Relaxed structures from a DFT study of Ni on Al's site paired with one Al vacancy in Ni5Al3 (Cmmm)

They can include metastable forms and reference structures, such as a clean host or a free molecule. Learned potentials proposed many of the starting structures, and made any amorphous part.

A periodic cell (Al46Ni81), relaxed in r2SCAN:
127
Lattice="-6.5772 7.4016 -7.4559 -6.5772 -7.4016 7.4559 6.5772 7.4016 7.4559" pbc="T T T"
Al -6.565 5.782 -5.586
Ni -4.944 5.555 -3.726
Ni -4.879 9.263 -3.694
Al -9.845 2.046 -1.877
Al -3.405 1.993 -1.884
Ni -8.05 3.701 -1.879
Ni -5.123 3.702 -1.876
Al -3.306 5.328 -1.862
Al -6.582 5.772 -1.87
Ni -4.763 7.404 -1.86
Ni -1.786 7.368 -1.855
Al -3.256 9.463 -1.843
Ni -3.201 0.093 -0.094
Al -1.537 1.877 -0.079
Ni -8.214 1.833 -0.012
Ni -4.999 1.807 -0.011
Ni -3.343 3.614 0.006
Ni -9.815 3.698 -0.005
Al -6.583 3.69 -0.007
Ni -4.94 5.542 -0.003
Ni -1.703 5.484 0.005
Al -3.274 7.38 0
Ni -0.005 7.363 0.001
Ni -1.641 9.247 0.009
Ni -4.914 9.261 -0.004
Al -0.023 11.129 -0.001
Ni -4.798 -0.013 1.818
Ni -1.752 0.071 1.849
Al 0.004 5.665 1.788
Ni -4.767 7.399 1.846
Al -6.586 -1.654 1.869
Ni -11.306 -0.009 1.889
Ni -8.405 -0.016 1.859
Al -6.597 1.617 1.872
Al 0.126 1.708 1.91
Al -3.38 1.997 1.862
Al -9.854 2.056 1.858
Ni -1.533 3.639 1.86
Ni -8.04 3.681 1.854
Ni -5.137 3.694 1.873
Ni 1.55 3.719 1.855
Al -3.317 5.315 1.87
Al -6.586 5.775 1.865
Ni -1.801 7.366 1.862
Al -0.008 9.027 1.857
Al -3.291 9.457 1.862
Ni -1.486 11.099 1.877
Ni 1.467 11.096 1.851
Ni -3.272 -3.68 3.709
Ni -8.206 -1.883 3.738
Ni -4.946 -1.861 3.731
Ni -1.635 -1.832 3.718
Al -9.84 -0.017 3.745
Ni -6.586 -0.032 3.747
Al -3.303 0.001 3.703
Ni 0.012 0.028 3.725
Ni -8.221 1.847 3.738
Ni -4.971 1.839 3.742
Ni -1.653 1.862 3.723
Ni -9.843 3.722 3.743
Al -6.593 3.711 3.745
Ni -3.322 3.691 3.72
Al 0.027 3.712 3.713
Ni -8.223 5.539 3.704
Ni -1.648 5.526 3.715
Ni -4.982 5.571 3.749
Ni 1.68 5.563 3.737
Al -3.292 7.38 3.718
Ni -0.017 7.362 3.701
Ni -4.897 9.236 3.721
Ni -1.652 9.237 3.715
Ni 1.636 9.222 3.702
Al -0.001 11.097 3.714
Ni 3.258 11.096 3.726
Al -6.564 -3.772 3.805
Ni -8.167 -3.747 5.589
Ni -5.006 -3.706 5.611
Al -3.273 -2.047 5.581
Ni -4.789 -0.014 5.587
Ni -1.813 0.018 5.58
Al -6.595 1.645 5.606
Al 0.009 1.659 5.587
Al -3.314 2.061 5.588
Ni -5.121 3.719 5.597
Ni -1.485 3.698 5.58
Ni 1.521 3.722 5.59
Ni -8.072 3.751 5.602
Al -3.309 5.345 5.579
Al -0.013 5.743 5.582
Al -6.721 5.899 5.603
Ni -4.822 7.436 5.574
Ni -1.82 7.384 5.58
Ni 1.755 7.385 5.581
Al -0.022 9.029 5.566
Al -6.581 -1.753 5.671
Al 3.335 5.455 5.679
Ni -4.914 -5.525 7.426
Ni -6.551 -3.708 7.435
Ni -1.632 -1.837 7.447
Ni -1.644 1.863 7.447
Ni -3.306 3.698 7.45
Al 0.023 3.719 7.449
Ni -1.666 5.541 7.443
Ni -4.956 5.563 7.432
Ni 1.643 5.587 7.446
Al -3.31 7.406 7.44
Ni -0.046 7.375 7.446
Ni -6.527 -7.34 7.485
Ni -4.877 -1.861 7.458
Al -3.299 0.006 7.455
Ni 0.006 0.016 7.45
Ni -4.957 1.844 7.458
Ni 3.3 3.727 7.47
Ni 4.966 5.591 7.522
Al -3.259 -2.047 9.316
Ni -4.762 -0.016 9.349
Ni -1.811 0.018 9.323
Al 0.005 1.66 9.314
Al -3.287 2.06 9.317
Ni -1.458 3.714 9.32
Ni 1.478 3.715 9.337
Al -3.296 5.328 9.317
Al 3.291 5.419 9.273
Ni -0.028 0.056 11.181
Ni -1.676 1.876 11.176
Al -3.198 -0.004 11.255
Ni 0.013 1.741 13.02
